Relaxed structures: amorphous As26Ge20Se54

A learned potential made each cell by melting and quenching, and DFT then relaxed it at 0 K.

A cell of the glass, with its volume free (As26Ge20Se54), relaxed in r2SCAN+rVV10:
100
Lattice="14.2819 0 0 0 14.2819 0 0 0 14.2819" pbc="T T T"
Se 12.707 10.974 0.182
Se 2.769 9.071 0.527
Se 5.105 12.194 0.698
Se 1.485 12.608 0.908
Se 5.714 1.803 1.062
As 8.923 10.658 1.321
Se 12.63 1.581 1.387
Se 8.231 4.879 1.362
Ge 7.966 1.213 1.494
Se 4.514 5.616 1.526
Se 13.763 7.624 1.67
As 12.957 5.385 1.807
As 2.373 0.099 2.082
Ge 3.99 7.903 2.159
Ge 1.432 10.377 2.247
Se 9.274 3.039 2.341
Se 10.112 7.757 2.422
As 9.974 12.641 2.376
Se 1.541 3.909 2.615
Se 5.963 9.095 2.605
Ge 6.425 5.252 2.946
Ge 14.032 2.461 3.122
As 12.191 8.801 3.096
Se 7.947 13.718 3.08
As 10.987 5.698 3.301
As 4.188 13.33 3.493
Se 0.63 0.278 3.934
Se 2.942 11.344 4.049
As 3.196 2.975 4.121
Se 2.761 7.893 4.136
Se 6.528 3.254 4.256
As 10.116 11.175 4.381
Ge 4.59 9.461 4.827
Se 6.391 6.754 4.854
As 12.415 7.057 4.859
Se 10.853 0.712 5.147
Se 13.129 3.424 5.124
Se 7.884 10.967 5.317
As 1.922 1.48 5.641
Se 3.835 0.063 5.693
Ge 5.654 4.714 5.9
Se 3.29 4.411 6.063
As 10.343 7.769 6.064
As 10.899 12.801 6.146
Se 7.247 0.487 6.183
As 12.682 1.457 6.503
Se 9.906 5.454 6.646
Se 13.077 9.867 6.653
Ge 8.487 12.826 6.695
Se 2.689 9.169 7.083
Se 7.173 7.902 7.875
Ge 0.777 10.178 7.939
Se 1.09 12.552 7.939
Se 6.43 4.131 8.089
As 11.721 8.445 8.055
Ge 8.169 5.728 8.211
Se 11.445 2.59 8.28
As 7.111 0.842 8.605
Se 4.246 10.782 8.605
Se 4.715 0.621 8.83
Se 10.063 10.049 8.822
Se 7.928 12.812 9.012
Se 11.639 13.385 9.297
Se 0.653 1.331 9.418
Ge 13.982 13.458 9.633
Ge 13.071 2.636 10.036
As 6.413 8.128 10.083
Se 0.697 9.256 10.145
Se 3.229 3.577 10.167
Se 4.03 7.439 10.187
As 11.72 11.106 10.203
Ge 3.021 9.737 10.305
Se 13.964 4.813 10.379
Se 9.184 5.503 10.354
As 5.356 11.897 10.73
Ge 4.662 1.77 10.922
As 7.168 10.23 11.051
Se 6.86 2.164 11.529
Ge 1.556 4.159 11.729
Ge 7.476 6.468 11.668
Se 0.115 12.513 11.769
Se 11.726 1.92 11.889
As 10.395 12.206 11.955
Se 5.688 5.018 12.235
Se 3.674 10.929 12.201
Se 3.488 0.468 12.546
As 7.423 13.769 12.46
As 4.231 6.929 12.682
Se 10.395 8.325 12.713
Se 1.983 6.151 12.994
As 6.463 9.372 13.226
As 12.484 13.049 13.172
Se 0.971 2.512 13.337
Ge 12.944 2.956 13.683
As 8.28 7.695 13.656
Ge 10.499 10.49 13.714
Se 9.132 0.529 13.831
Ge 5.43 14.258 13.827
Se 11.983 5.105 13.91
Ge 7.255 11.617 14.053

A cell of the glass, with its volume free (As26Ge20Se54), relaxed in r2SCAN+rVV10:
100
Lattice="14.3604 0 0 0 14.3604 0 0 0 14.3604" pbc="T T T"
Ge 13.305 2.581 0.462
Se 3.371 3.264 0.485
Se 11.812 11.923 0.451
As 9.777 6.973 0.663
Ge 1.584 9.897 0.733
Ge 8.636 3.46 0.767
Se 3.93 10.315 0.869
Se 0.424 0.849 1.056
Se 6.716 4.718 1.337
Se 0.941 7.787 1.618
Se 3.614 13.864 1.632
As 10.37 0.669 1.798
As 5.738 0.574 2.032
As 12.994 8.277 2.044
Se 13.069 4.22 2.15
Ge 13.031 10.767 2.108
Se 0.893 11.591 2.208
As 6.869 8.122 2.256
As 3.58 1.855 2.37
Se 7.511 10.435 2.366
Se 9.363 2.625 2.856
Se 10.345 6.43 2.943
Se 12.263 0.44 3.294
Se 4.849 7.935 3.569
Ge 12.811 2.661 3.924
Ge 8.451 7.396 4.009
Se 12.041 11.416 4.144
Ge 7.768 10.808 4.703
Se 8.727 12.982 4.658
As 2.072 6.179 5.016
Se 0.574 2.526 5.08
Se 7.555 5.494 5.116
Se 3.835 4.574 5.198
Ge 5.388 6.371 5.267
As 13.348 9.888 5.411
As 11.241 3.56 5.558
Se 12.57 5.578 5.562
As 9.351 9.11 5.575
Se 0.917 13.382 5.571
Se 5.175 13.128 5.933
Se 5.745 10.849 6.014
Ge 0.378 4.692 6.066
As 1.096 11.083 6.231
Ge 7.407 13.694 6.505
Se 7.808 1.663 6.557
Se 11.778 0.13 6.956
As 2.519 7.711 6.964
Se 4.88 7.568 7.31
As 12.044 10.604 7.376
As 12.415 2.38 7.475
Se 8.138 8.434 7.522
Ge 13.976 13.709 7.544
Se 12.084 8.315 8.091
Se 4.227 1.363 8.332
Se 6.551 4.472 8.251
Se 0.608 4.455 8.416
As 14.193 11.416 8.402
Se 8.108 12.503 8.439
Ge 6.449 2.102 8.488
Ge 1.896 6.376 8.949
Se 0.448 1.056 9.004
As 11.557 5.164 8.991
Ge 9.937 8.228 9.111
Se 10.859 2.879 9.247
As 9.276 0.094 9.313
Se 2.734 12.408 9.521
As 4.606 13.84 9.882
Se 0.543 8.051 10.078
Ge 5.609 5.38 10.21
As 9.709 6.08 10.301
Se 6.621 7.533 10.419
Se 9.683 10.177 10.447
Se 7.487 1.29 10.462
Se 3.269 5.393 10.638
As 12.193 12.59 10.682
Ge 1.288 13.942 10.672
Se 11.951 6.009 11.182
Se 3.686 9.411 11.399
As 11.872 10.202 11.441
Se 10.131 13.611 11.445
Se 3.139 0.768 11.83
Se 6.204 4.014 12.035
As 1.755 8.149 12.131
Se 13.867 13.448 12.236
As 7.84 7.44 12.538
Se 14.32 3.565 12.943
Se 0.539 10.106 12.967
Se 6.042 13.146 13.269
Ge 4.722 8.93 13.444
Se 7.01 9.513 13.38
Ge 3.6 12.925 13.389
Ge 1.668 1.962 13.643
Ge 6.284 5.779 13.608
As 10.716 10.139 13.656
Se 8.281 1.494 13.802
Se 10.188 4.837 13.949
As 5.878 1.086 13.964
Se 11.325 1.508 14.093
Se 4.197 6.739 14.168
As 11.952 8.004 14.175

A cell of the glass, with its volume free (As26Ge20Se54), relaxed in r2SCAN+rVV10:
100
Lattice="14.3651 0 0 0 14.3651 0 0 0 14.3651" pbc="T T T"
Se 10.602 11.953 0.193
As 2.749 7.051 0.318
As 10.507 8.528 0.548
Ge 5.509 9.812 0.817
Se 5.375 0.499 0.933
Se 3.691 11.356 0.926
As 9.024 10.436 1.2
Se 1.872 2.158 1.343
Se 7.803 6.538 1.434
Se 12.529 0.048 1.7
Se 0.432 5.409 2.046
As 6.693 13.116 1.969
Se 8.652 0.217 2.105
Se 11.311 5.419 2.122
Se 2.295 8.692 2.058
As 10.643 13.04 2.314
Se 4.146 4.939 2.599
As 9.824 7.238 2.588
As 1.98 3.84 3.028
Ge 1.264 12.04 3.031
Se 6.162 9.548 3.092
Ge 1.02 7.244 3.421
As 10.671 2.109 3.772
Ge 13.409 14.125 3.93
Se 1.405 0.215 3.959
Se 5.668 13.435 4.116
Se 13.372 8.253 4.166
Ge 11.207 4.442 4.301
Ge 4.915 11.185 4.368
Se 13.496 11.845 4.447
Se 7.024 3.074 4.478
Se 2.621 10.896 4.815
Ge 4.032 5.578 4.858
As 8.688 1.421 5.118
Se 6.138 6.798 5.331
Se 12.165 1.158 5.41
Se 13.235 4.526 5.549
Se 9.494 5.49 5.546
Se 2.141 6.844 5.486
Se 9.987 9.204 5.703
As 13.293 6.825 6.142
Se 9.467 12.719 6.24
Se 3.779 3.676 6.254
Se 6.065 10.906 6.425
Ge 1.559 13.635 6.351
Ge 10.872 7.142 6.557
As 6.066 3.183 6.694
Se 3.806 0.273 7.031
Ge 5.677 8.697 7.077
As 6.826 5.511 7.268
Se 0.353 1.209 7.402
Se 9.32 2.137 7.361
Ge 10.076 10.757 7.49
Ge 9.436 14.217 8.075
As 3.609 7.98 8.192
As 13.654 9.37 8.164
Se 12.241 11.31 8.344
As 7.686 8.159 8.439
Se 10.628 6.671 8.867
As 4.968 5.981 8.961
As 3.165 13.448 8.953
Se 8.483 10.291 9.213
Se 11.529 14.346 9.234
As 0.623 14.256 9.335
Se 7.662 13.64 9.53
Ge 12.517 7.827 9.745
Se 0.729 10.198 9.864
Se 5.385 2.216 10.15
Se 4.391 9.261 10.055
Ge 7.894 1.61 10.27
Se 13.929 6.043 10.416
As 6.218 7.668 10.399
Se 7.646 4.884 10.733
Se 0.5 1.836 10.796
Ge 3.937 0.393 10.871
As 10.856 13.093 11.171
Se 10.89 2.61 11.367
Se 11.671 9.143 11.543
Ge 5.563 4.147 11.709
Se 3.712 5.5 11.663
Ge 13.601 10.513 11.74
Se 5.106 12.954 11.927
Se 13.068 12.831 12.138
Ge 2.222 1.437 12.338
Ge 9.243 4.031 12.352
As 1.583 7.964 12.671
Se 7.996 0.702 12.776
As 10.464 0.7 12.805
As 13.954 6.453 12.8
Se 10.534 5.836 13.07
Se 0.065 4.126 13.27
As 8.708 7.337 13.687
Se 0.479 9.879 13.664
Se 1.804 13.878 13.738
As 2.373 3.544 13.759
Se 7.379 10.466 13.812
Se 5.935 3.671 13.988
Se 4.931 7.885 13.96
Ge 4.093 13.315 14.03
As 8.114 2.753 14.153

A cell of the glass, with its volume free (As26Ge20Se54), relaxed in r2SCAN+rVV10:
100
Lattice="14.3799 0 0 0 14.3799 0 0 0 14.3799" pbc="T T T"
As 13.255 0.649 0.065
Se 3.216 2.584 0.236
Se 12.223 7.547 0.218
Se 6.92 11.689 0.217
Se 1.006 13.936 0.163
As 6.435 5.022 0.376
As 10.017 6.65 0.534
Se 12.33 11.119 0.514
Ge 4.252 6.099 0.815
Se 4.724 8.432 1.141
As 6.225 2.681 1.334
As 9.852 13.748 1.639
Se 14.066 3.883 1.743
Ge 6.995 8.106 1.679
As 10.352 11.295 1.867
Ge 2.019 3.523 2.055
Se 11.962 0.421 2.161
Se 8.409 2.677 2.423
Se 7.402 5.9 2.395
Se 5.387 0.054 2.563
Se 2.986 5.56 2.789
Se 2.483 11.225 3.053
As 0.225 12.089 3.132
Se 7.814 9.537 3.334
As 5.634 12.174 3.418
Se 2.184 1.62 3.456
Se 11.42 5.273 3.612
Se 13.338 10.093 3.589
As 13.719 4.726 4.046
Se 5.463 3.859 4.261
Ge 6.425 0.572 4.646
As 11.092 7.51 4.6
As 7.581 2.73 4.7
As 3.598 12.319 4.879
Se 13.047 2.627 5.03
Se 1.846 7.948 4.967
Se 7.42 12.825 4.966
Ge 3.687 2.458 5.114
Ge 7.432 8.244 5.34
Ge 0.01 12.891 5.485
Se 5.376 7.046 5.579
Ge 14.309 9.244 5.579
As 9.147 6.527 5.837
Se 12.204 13.816 5.765
Se 4.778 10.654 6.232
Ge 3.678 8.558 6.34
Se 4.802 0.82 6.391
Se 1.494 0.064 6.494
Se 2.256 3.781 6.474
Se 12.675 7.684 6.469
Ge 0.398 2.215 6.612
Se 8.08 9.948 6.853
Se 0.588 11.056 6.975
Se 9.392 0.917 7.57
As 9.427 8.114 7.831
Se 11.937 11.213 8.137
As 12.702 13.575 8.137
Se 7.063 3.873 8.246
Se 3.17 8.144 8.62
Se 13.846 2.443 8.739
As 9.701 11.902 8.777
Se 10.719 5.39 9.007
Ge 7.972 1.909 9.193
Se 7.596 7.456 9.294
As 4.957 9.654 9.252
As 10.594 14.17 9.326
Se 6.299 0.284 9.587
Ge 8.417 5.269 9.617
Ge 1.75 2.98 9.676
Se 3.82 11.795 9.707
Ge 11.389 9.266 10.006
Se 2.528 0.595 10.204
Se 0.756 9.853 10.575
Ge 10.973 6.951 10.86
Se 9.587 10.678 10.881
Ge 4.6 1.185 11.098
Se 9.399 2.383 11.059
Se 13.45 6.808 11.183
Se 4.659 3.593 11.283
As 0.791 12.146 11.302
Se 12.712 12.405 11.341
Se 5.119 9.078 11.618
Se 0.665 3.452 11.941
As 8.13 4.281 11.867
As 13.185 9.2 11.856
Ge 4.624 11.368 11.897
As 6.615 12.747 12.409
Ge 2.786 3.961 12.731
Ge 10.113 5.514 12.705
Se 11.889 4.022 13.226
Se 2.895 6.27 13.247
As 5.193 0.194 13.348
As 13.51 5.755 13.502
Ge 12.14 13.075 13.528
Se 9.855 13.762 13.581
Se 7.096 1.629 13.716
As 1.012 11.612 13.731
Se 3.394 11.782 13.907
Se 8.409 8.394 14.064
As 9.155 10.994 14.08

A cell of the glass, with its volume free (As26Ge20Se54), relaxed in r2SCAN+rVV10:
100
Lattice="14.4779 0 0 0 14.4779 0 0 0 14.4779" pbc="T T T"
Se 9.429 5.058 0.335
Se 6.844 11.711 0.338
As 3.336 0.229 0.422
Se 3.483 9.452 0.352
As 11.553 6.183 0.499
Se 14.213 8.286 0.745
As 1.621 1.972 1.003
As 4.776 3.974 1.141
Ge 13.344 11.815 1.329
Se 4.392 6.364 1.506
As 6.731 9.602 1.513
Se 5.419 0.691 1.608
Se 12.928 4.557 1.689
Se 9.026 1.537 1.769
Ge 1.596 9.32 1.796
Se 11.858 10.141 2.04
Se 1.05 11.582 2.205
As 9.985 11.648 2.238
Ge 6.066 12.981 2.196
Se 12.917 14.019 2.164
Ge 9.452 3.81 2.352
Se 8.656 9.776 2.994
Se 4.448 11.598 3.232
As 11.594 3.98 3.579
Se 7.642 4.63 3.697
As 7.717 1.3 3.789
Se 2.218 8.197 3.789
Se 7.652 13.35 3.955
Se 2.224 14.316 4.129
Se 11.171 6.161 4.541
As 14.371 8.171 4.487
As 10.592 12.782 4.486
As 1.053 3.633 4.725
Se 13.517 1.14 4.99
Se 12.855 12.145 4.971
As 4.156 13.169 5.03
Se 9.525 1.751 5.383
Ge 2.455 1.761 5.513
Se 4.653 2.553 5.595
As 8.144 3.702 5.909
As 2.205 5.496 5.894
Se 9.706 11.028 5.88
As 13.566 3.239 6.147
As 14.474 9.872 6.279
Se 2.843 11.597 6.334
Ge 9.798 5.512 6.403
As 0.014 6.505 6.352
Se 8.532 7.545 6.587
Ge 13.979 13.823 6.656
Se 6.597 10.797 6.989
As 12.29 9.003 7.076
Se 5.691 5.368 7.219
As 11.454 11.277 7.515
Se 1.861 0.986 7.757
As 0.943 8.203 7.93
Ge 4.58 3.297 7.987
Ge 4.517 11.313 7.957
Se 12.234 0.497 8.146
Ge 0.552 2.948 8.135
Se 2.269 4.702 8.199
Se 8.331 13.795 8.278
Se 11.091 5.205 8.388
Ge 8.038 11.509 8.798
As 7.977 7.837 8.862
Se 4.651 13.548 8.935
Se 13.415 8.56 9.194
Se 9.988 10.269 9.251
As 6.135 6.174 9.399
Se 4.081 9.586 9.493
Se 1.026 12.12 9.606
Ge 9.489 6.14 9.877
As 13.504 0.56 10.133
Se 14.143 2.919 10.321
Se 9.777 2.119 10.426
Ge 2.394 14.02 10.381
Ge 8.711 0.005 10.514
Se 7.697 4.669 10.51
Ge 2.489 10.745 10.786
Se 7.115 11.116 10.979
Ge 5.63 12.92 11.051
Ge 11.44 0.798 11.502
Se 10.319 13.164 11.625
Se 6.715 0.385 11.811
Se 10.661 7.096 11.751
Se 1.05 9.279 11.882
Se 4.294 7.028 12.041
Se 14.227 6.177 12.198
Se 3.618 12.397 12.288
As 11.991 5.281 12.676
Se 3.978 1.694 13.049
Ge 2.508 7.971 13.245
Se 0.694 0.934 13.507
Se 13.121 12.305 13.462
Se 11.534 1.675 13.702
Se 6.321 4.356 13.802
As 2.865 3.6 14.042
Ge 5.663 6.652 14.001
Se 7.427 8.268 14.069
Ge 13.12 0.051 14.343
As 0.918 6.362 14.297

A cell of the glass, with its volume free (As26Ge20Se54), relaxed in r2SCAN+rVV10:
100
Lattice="14.3272 0 0 0 14.3272 0 0 0 14.3272" pbc="T T T"
Ge 10.473 5.801 0.23
Se 10.607 0.796 0.266
Se 2.973 6.644 0.366
Se 4.334 3.471 0.698
Se 6.623 0.455 1.137
As 0.308 2.506 1.139
Se 2.65 10.254 1.088
As 12.652 10.735 1.159
Se 13.799 13.752 1.169
Ge 9.28 2.663 1.279
Se 0.071 4.84 1.543
Ge 12.083 8.379 1.602
As 12.465 1.437 1.862
Se 11.056 4.048 2.009
Se 10.057 7.387 2.097
As 10.934 12.184 2.221
Se 14.021 7.889 2.946
Ge 7.962 1.396 2.996
Se 9.121 10.81 3.029
Se 4.628 12.702 2.965
As 14.232 10.273 3.112
Ge 3.913 10.435 3.12
Se 5.835 9.008 3.172
Se 6.931 3.685 3.309
Se 3.63 1.485 3.495
Ge 0.397 4.447 3.865
Se 2.724 4.94 4.097
As 2.764 13.631 4.145
As 12.22 12.655 4.337
Se 14.153 2.174 4.421
Se 12.649 10.363 4.917
As 2.471 9.616 5.001
Ge 5.723 3.079 5.204
As 10.08 2.767 5.287
Se 13.125 5.518 5.259
Ge 8.933 11.489 5.303
As 3.259 2.982 5.366
Se 9.605 6.931 5.377
Ge 6.163 9.461 5.487
Se 10.392 13.331 5.711
Ge 12.525 3.273 5.873
Se 6.64 11.768 5.855
Se 6.401 0.951 5.99
As 1.418 11.659 6.075
Ge 9.177 4.83 6.291
Se 6.703 4.981 6.5
Se 3.268 13.167 6.482
Ge 8.119 8.327 6.637
Se 4.147 9.019 6.663
Se 9.712 10.034 7.032
As 0.716 8.337 7.398
As 1.01 1.626 7.733
As 9.811 2.056 7.667
Se 1.688 5.119 7.706
Se 12.778 7.954 8.001
As 7.357 1.701 8.068
Se 13.077 2.464 8.07
Se 13.064 11.558 8.244
As 0.958 10.668 8.361
Se 9.988 4.348 8.468
Se 7.738 13.73 8.705
Se 4.178 2.601 8.779
As 6.017 5.885 8.775
Se 7.679 7.618 8.888
As 2.006 7.048 9.165
As 1.925 3.354 9.292
Se 0.791 14.189 9.371
As 12.91 6.026 9.506
Ge 11.643 9.988 9.532
As 9.962 13.881 9.594
Se 4.124 12.523 10.074
Se 7.072 4.589 10.464
Se 9.633 11.68 10.483
As 2.728 0.084 10.829
Se 10.98 6.624 10.824
Ge 5.056 3.352 10.859
Se 0.442 6.666 10.908
Se 9.221 1.257 11.232
Se 13.141 9.955 11.511
Se 3.421 4.801 11.742
Se 12.502 13.79 11.772
Se 2.911 9.485 11.852
Se 5.64 1.378 12.005
As 6.547 10.36 12.013
As 4.309 11.458 12.217
Ge 11.266 1.382 12.347
Se 12.5 3.403 12.291
Ge 11.633 8.397 12.32
Se 1.873 13.221 12.78
As 0.314 2.561 13.012
Ge 9.86 11.76 13.024
Se 9.605 9.23 13.132
Ge 14.246 0.112 13.228
Se 7.406 12.11 13.358
As 4.763 5.412 13.697
Se 8.087 3.785 13.832
Se 6.095 8.727 13.808
Ge 3.744 8.74 13.932
Se 12.774 7.06 13.989
Ge 6.209 2.306 14.131
